Relaxed structures: I-42d AgGaS2(101) on F-43m BeTe(110)

2 cells of AgGaS2(101) on 3 of BeTe(110), with [010] along [001]; the film is strained by +1.5% and −1.6% in the plane and +0.3% along its normal. The learned potential PET-MAD placed the film on the substrate, for up to three pairs of terminations. DFT then relaxed up to 6 Å on each side of the interface, with the rest of the substrate held and the rest of the film rigid, and the same atoms of each slab alone.

The interface (20 Ag, 30 Be, 20 Ga, 40 S and 30 Te atoms), relaxed in r2SCAN+rVV10:
140
Lattice="0 5.6448 0 -11.9745 0 0 0 0 57.6" pbc="T T F"
Te -11.969 1.301 7.025
Te -7.978 1.301 7.025
Te -3.986 1.301 7.025
Be -9.974 2.413 7.666
Be -5.982 2.413 7.666
Be -1.991 2.413 7.666
Be -11.972 0.013 9.107
Be -7.981 0.013 9.107
Be -3.989 0.013 9.107
Te -9.976 4.237 9.189
Te -5.985 4.237 9.189
Te -1.993 4.237 9.189
Te -11.973 1.399 11.154
Te -7.981 1.399 11.154
Te -3.99 1.399 11.154
Be -9.977 2.812 11.18
Be -5.985 2.812 11.18
Be -1.994 2.812 11.18
Be -7.983 0 13.15
Be -3.992 0 13.15
Be 0 0 13.15
Te -9.979 4.234 13.15
Te -5.987 4.234 13.15
Te -1.996 4.234 13.15
Te -7.983 1.411 15.146
Te -3.992 1.411 15.146
Te 0 1.411 15.146
Be -9.979 2.822 15.146
Be -5.987 2.822 15.146
Be -1.996 2.822 15.146
Be -7.983 0 17.142
Be -3.992 0 17.142
Be 0 0 17.142
Te -9.979 4.234 17.142
Te -5.987 4.234 17.142
Te -1.996 4.234 17.142
Te -7.983 1.411 19.137
Te -3.992 1.411 19.137
Te 0 1.411 19.137
Be -9.979 2.822 19.137
Be -5.987 2.822 19.137
Be -1.996 2.822 19.137
Te -9.983 4.221 21.139
Te -6.006 4.239 21.127
Te -1.978 4.251 21.095
Be -7.989 5.643 21.146
Be -3.986 5.641 21.109
Be -0.007 5.644 21.14
Te -3.95 1.535 22.99
Be -10.019 2.689 23.038
Be -5.972 2.826 23.121
Be -1.967 2.926 23.123
Te -7.994 1.348 23.204
Te -0.026 1.35 23.177
Be -3.804 0.328 25.02
Te -5.853 4.492 24.974
Te -10.072 3.917 25.092
Te -2.044 4.298 25.115
Be -8.107 5.435 25.199
Be -0.074 5.528 25.224
S -3.693 1.737 26.6
S -8.339 0.612 27.04
Ga -10.171 2.051 27.087
S -0.076 0.664 27.185
Ga -4.842 3.643 27.207
Ga -2.23 1.065 28.188
S -6.562 2.947 28.402
Ga -8.168 4.498 28.592
S -3.624 4.946 28.749
S -10.043 3.227 28.987
Ag -0.25 4.53 29.238
Ag -5.391 0.846 29.657
S -1.639 2.348 30.025
S -7.686 0.009 30.459
Ag -9.749 1.437 30.772
Ag -3.449 3.917 31.059
S -5.525 2.678 31.644
S -11.559 5.509 31.594
Ga -1.252 1.325 32.092
Ga -7.239 4.147 32.092
S -3.094 0.127 32.719
S -9.081 2.949 32.719
Ga -4.935 1.325 33.348
Ga -10.922 4.147 33.348
S -0.694 2.745 33.784
S -6.681 5.567 33.784
Ag -8.632 1.312 34.608
Ag -2.645 4.135 34.608
S -4.509 2.535 35.233
S -10.496 5.358 35.233
Ag -0.385 1.314 35.855
Ag -6.372 4.136 35.855
S -8.322 2.742 36.681
S -2.335 5.565 36.681
Ga -4.08 1.325 37.118
Ga -10.068 4.147 37.118
S -5.922 0.127 37.745
S -11.909 2.949 37.745
Ga -7.763 1.325 38.374
Ga -1.776 4.147 38.374
S -3.522 2.745 38.81
S -9.509 5.567 38.81
Ag -11.46 1.312 39.634
Ag -5.473 4.135 39.634
S -7.337 2.535 40.259
S -1.35 5.358 40.259
Ag -3.213 1.314 40.881
Ag -9.2 4.136 40.881
S -11.15 2.742 41.707
S -5.163 5.565 41.707
Ga -6.908 1.325 42.144
Ga -0.921 4.147 42.144
S -8.75 0.127 42.771
S -2.763 2.949 42.771
Ga -10.591 1.325 43.4
Ga -4.604 4.147 43.4
S -6.35 2.745 43.836
S -0.362 5.567 43.836
Ag -2.314 1.312 44.66
Ag -8.301 4.135 44.66
S -10.165 2.535 45.285
S -4.178 5.358 45.285
Ag -6.034 1.328 45.914
Ag -0.047 4.151 45.914
S -1.978 2.737 46.737
S -7.965 5.559 46.737
Ga -9.704 1.323 47.157
Ga -3.716 4.145 47.157
S -11.565 0.149 47.797
S -5.578 2.971 47.797
Ga -1.387 1.399 48.531
Ga -7.375 4.222 48.531
S -3.257 0.039 48.808
S -9.244 2.862 48.808
Ag -5.542 1.035 49.352
Ag -11.53 3.857 49.352
Ag -8.28 1.154 50.112
Ag -2.292 3.976 50.112
S -0.893 2.154 50.581
S -6.88 4.976 50.581

The strained slab of I-42d AgGaS2(101) alone (20 Ag, 20 Ga and 40 S atoms), relaxed in r2SCAN+rVV10:
80
Lattice="0 5.6448 0 -11.9745 0 0 0 0 38.4" pbc="T T F"
S -2.724 2.803 7.251
S -8.711 5.625 7.251
S -0.395 0.068 8.042
S -6.382 2.891 8.042
Ga -10.358 0.982 8.273
Ga -4.371 3.805 8.273
Ga -2.115 1.328 8.829
Ga -8.103 4.15 8.829
S -3.968 0.026 9.416
S -9.956 2.848 9.416
Ag -5.977 1.464 10.092
Ag -11.964 4.287 10.092
S -1.682 2.506 10.767
S -7.669 5.329 10.767
Ag -9.518 1.289 11.384
Ag -3.531 4.111 11.384
S -5.5 2.745 12.222
S -11.487 5.567 12.222
Ga -1.255 1.323 12.66
Ga -7.242 4.146 12.66
S -3.096 0.126 13.288
S -9.084 2.948 13.288
Ga -4.937 1.323 13.916
Ga -10.925 4.146 13.916
S -0.696 2.743 14.352
S -6.683 5.566 14.352
Ag -8.634 1.311 15.176
Ag -2.647 4.133 15.176
S -4.511 2.534 15.801
S -10.499 5.356 15.801
Ag -0.387 1.312 16.423
Ag -6.374 4.135 16.423
S -8.325 2.741 17.249
S -2.338 5.563 17.249
Ga -4.083 1.323 17.686
Ga -10.07 4.146 17.686
S -5.924 0.126 18.314
S -11.912 2.948 18.314
Ga -7.765 1.323 18.942
Ga -1.778 4.146 18.942
S -3.524 2.743 19.378
S -9.511 5.566 19.378
Ag -11.463 1.311 20.202
Ag -5.475 4.133 20.202
S -7.34 2.534 20.827
S -1.352 5.356 20.827
Ag -3.215 1.312 21.449
Ag -9.202 4.135 21.449
S -11.153 2.741 22.275
S -5.166 5.563 22.275
Ga -6.911 1.323 22.712
Ga -0.923 4.146 22.712
S -8.752 0.126 23.34
S -2.765 2.948 23.34
Ga -10.593 1.323 23.968
Ga -4.606 4.146 23.968
S -6.352 2.743 24.404
S -0.365 5.566 24.404
Ag -2.316 1.311 25.228
Ag -8.303 4.133 25.228
S -10.168 2.534 25.853
S -4.18 5.356 25.853
Ag -6.037 1.327 26.483
Ag -0.05 4.149 26.483
S -1.98 2.735 27.305
S -7.967 5.558 27.305
Ga -9.706 1.321 27.725
Ga -3.719 4.144 27.725
S -11.568 0.147 28.365
S -5.58 2.97 28.365
Ga -1.39 1.398 29.099
Ga -7.377 4.221 29.099
S -3.259 0.038 29.376
S -9.247 2.86 29.376
Ag -5.545 1.034 29.92
Ag -11.532 3.856 29.92
Ag -8.282 1.152 30.68
Ag -2.295 3.975 30.68
S -0.895 2.153 31.149
S -6.882 4.975 31.149

The interface (20 Ag, 30 Be, 20 Ga, 40 S and 30 Te atoms), relaxed in r2SCAN+rVV10:
140
Lattice="0 5.6448 0 -11.9745 0 0 0 0 57.6" pbc="T T F"
Te -11.969 1.301 6.721
Te -7.978 1.301 6.721
Te -3.986 1.301 6.721
Be -9.974 2.413 7.362
Be -5.982 2.413 7.362
Be -1.991 2.413 7.362
Be -11.972 0.013 8.803
Be -7.981 0.013 8.803
Be -3.989 0.013 8.803
Te -9.976 4.237 8.885
Te -5.985 4.237 8.885
Te -1.993 4.237 8.885
Te -11.973 1.399 10.85
Te -7.981 1.399 10.85
Te -3.99 1.399 10.85
Be -9.977 2.812 10.876
Be -5.985 2.812 10.876
Be -1.994 2.812 10.876
Be -7.983 0 12.846
Be -3.992 0 12.846
Be 0 0 12.846
Te -9.979 4.234 12.846
Te -5.987 4.234 12.846
Te -1.996 4.234 12.846
Te -7.983 1.411 14.842
Te -3.992 1.411 14.842
Te 0 1.411 14.842
Be -9.979 2.822 14.842
Be -5.987 2.822 14.842
Be -1.996 2.822 14.842
Be -7.983 0 16.838
Be -3.992 0 16.838
Be 0 0 16.838
Te -9.979 4.234 16.838
Te -5.987 4.234 16.838
Te -1.996 4.234 16.838
Te -7.983 1.411 18.834
Te -3.992 1.411 18.834
Te 0 1.411 18.834
Be -9.979 2.822 18.834
Be -5.987 2.822 18.834
Be -1.996 2.822 18.834
Te -6.022 4.241 20.805
Te -1.984 4.242 20.781
Be -11.95 5.637 20.811
Be -4.004 5.623 20.786
Be -7.999 0.03 20.888
Te -9.959 4.218 20.868
Te -4.031 1.492 22.711
Te -11.939 1.448 22.8
Be -6.072 2.814 22.774
Be -1.992 2.828 22.756
Be -9.925 2.806 22.896
Te -7.993 1.334 23
Be -4.016 5.391 24.241
Be -11.948 5.328 24.363
Te -2.039 4.291 24.67
Te -5.933 4.133 24.783
Te -9.984 4.094 25.023
Be -7.918 5.469 25.173
Ag -6.194 2.315 26.782
S -7.797 0.538 27.12
S -1.649 2.591 27.311
Ag -11.946 4.372 27.308
Ag -9.694 2.392 27.37
Ag -2.864 4.462 28.335
S -5.3 3.534 28.748
S -11.212 0.577 28.754
Ga -7.154 4.908 29.005
Ga -1.097 1.831 29.286
S -8.917 3.545 29.582
S -2.997 0.7 29.921
Ga -4.861 1.969 30.387
Ga -10.684 4.74 30.394
S -6.612 0.571 30.797
S -0.457 3.347 30.878
Ag -8.537 2.031 31.6
Ag -2.423 4.655 31.713
S -10.322 0.313 32.284
S -4.335 3.135 32.284
Ag -0.21 1.914 32.907
Ag -6.197 4.736 32.907
S -2.161 0.519 33.732
S -8.148 3.342 33.732
Ga -3.906 1.924 34.169
Ga -9.893 4.747 34.169
S -5.748 0.727 34.797
S -11.735 3.549 34.797
Ga -7.589 1.924 35.425
Ga -1.601 4.747 35.425
S -9.335 0.522 35.861
S -3.348 3.345 35.861
Ag -11.286 1.912 36.686
Ag -5.298 4.734 36.686
S -1.176 0.313 37.31
S -7.163 3.135 37.31
Ag -3.038 1.914 37.933
Ag -9.025 4.736 37.933
S -4.989 0.519 38.758
S -10.976 3.342 38.758
Ga -6.734 1.924 39.195
Ga -0.747 4.747 39.195
S -8.576 0.727 39.823
S -2.588 3.549 39.823
Ga -10.417 1.924 40.451
Ga -4.429 4.747 40.451
S -0.188 0.522 40.887
S -6.176 3.345 40.887
Ag -2.139 1.912 41.712
Ag -8.127 4.734 41.712
S -4.003 0.313 42.336
S -9.991 3.135 42.336
Ag -5.866 1.914 42.959
Ag -11.853 4.736 42.959
S -7.817 0.519 43.784
S -1.83 3.342 43.784
Ga -9.562 1.924 44.221
Ga -3.575 4.747 44.221
S -11.404 0.727 44.849
S -5.416 3.549 44.849
Ga -1.27 1.924 45.477
Ga -7.257 4.747 45.477
S -3.016 0.522 45.913
S -9.004 3.345 45.913
Ag -4.98 1.894 46.762
Ag -10.967 4.717 46.762
S -6.832 0.286 47.37
S -0.845 3.109 47.37
Ag -8.529 2.059 48.043
Ag -2.541 4.882 48.043
S -10.542 0.634 48.729
S -4.555 3.456 48.729
Ga -0.423 1.931 49.312
Ga -6.41 4.754 49.312
Ga -4.16 1.586 49.865
Ga -10.147 4.408 49.865
S -2.147 0.672 50.091
S -8.134 3.494 50.091
S -5.808 0.589 50.889
S -11.795 3.412 50.889

The strained slab of I-42d AgGaS2(101) alone (20 Ag, 20 Ga and 40 S atoms), relaxed in r2SCAN+rVV10:
80
Lattice="0 5.6448 0 -11.9745 0 0 0 0 38.4" pbc="T T F"
S -1.676 2.777 7.262
S -7.664 5.599 7.263
Ag -6.262 1.792 7.673
Ag -0.275 4.614 7.673
Ag -9.003 1.678 8.468
Ag -3.016 4.5 8.467
S -11.27 0.64 9.014
S -5.283 3.463 9.014
Ga -1.153 2.016 9.298
Ga -7.141 4.838 9.299
S -2.95 0.764 10.036
S -8.937 3.587 10.036
Ga -4.811 1.939 10.67
Ga -10.798 4.761 10.67
S -6.54 0.524 11.085
S -0.553 3.346 11.084
Ag -8.473 1.937 11.911
Ag -2.486 4.76 11.911
S -10.338 0.328 12.544
S -4.35 3.151 12.544
Ag -0.226 1.929 13.166
Ag -6.213 4.751 13.166
S -2.176 0.535 13.992
S -8.164 3.357 13.992
Ga -3.922 1.94 14.429
Ga -9.909 4.762 14.429
S -5.763 0.742 15.056
S -11.75 3.564 15.056
Ga -7.604 1.94 15.685
Ga -1.617 4.762 15.685
S -9.35 0.537 16.121
S -3.363 3.36 16.121
Ag -11.301 1.927 16.945
Ag -5.314 4.75 16.945
S -1.191 0.328 17.57
S -7.178 3.151 17.57
Ag -3.054 1.929 18.192
Ag -9.041 4.751 18.192
S -5.004 0.535 19.018
S -10.992 3.357 19.018
Ga -6.75 1.94 19.455
Ga -0.762 4.762 19.455
S -8.591 0.742 20.082
S -2.604 3.564 20.082
Ga -10.432 1.94 20.711
Ga -4.445 4.762 20.711
S -0.204 0.537 21.147
S -6.191 3.36 21.147
Ag -2.155 1.927 21.971
Ag -8.142 4.75 21.971
S -4.019 0.328 22.596
S -10.006 3.151 22.596
Ag -5.882 1.929 23.218
Ag -11.869 4.751 23.218
S -7.832 0.535 24.044
S -1.845 3.357 24.044
Ga -9.578 1.94 24.481
Ga -3.59 4.762 24.481
S -11.419 0.742 25.108
S -5.432 3.564 25.108
Ga -1.286 1.94 25.737
Ga -7.273 4.762 25.737
S -3.032 0.537 26.173
S -9.019 3.36 26.173
Ag -4.996 1.91 27.021
Ag -10.983 4.732 27.021
S -6.848 0.301 27.63
S -0.861 3.124 27.63
Ag -8.544 2.075 28.303
Ag -2.557 4.897 28.303
S -10.557 0.649 28.988
S -4.57 3.472 28.988
Ga -0.439 1.947 29.572
Ga -6.426 4.769 29.572
Ga -4.175 1.601 30.125
Ga -10.162 4.424 30.125
S -2.162 0.687 30.351
S -8.15 3.509 30.351
S -5.823 0.605 31.148
S -11.81 3.427 31.148
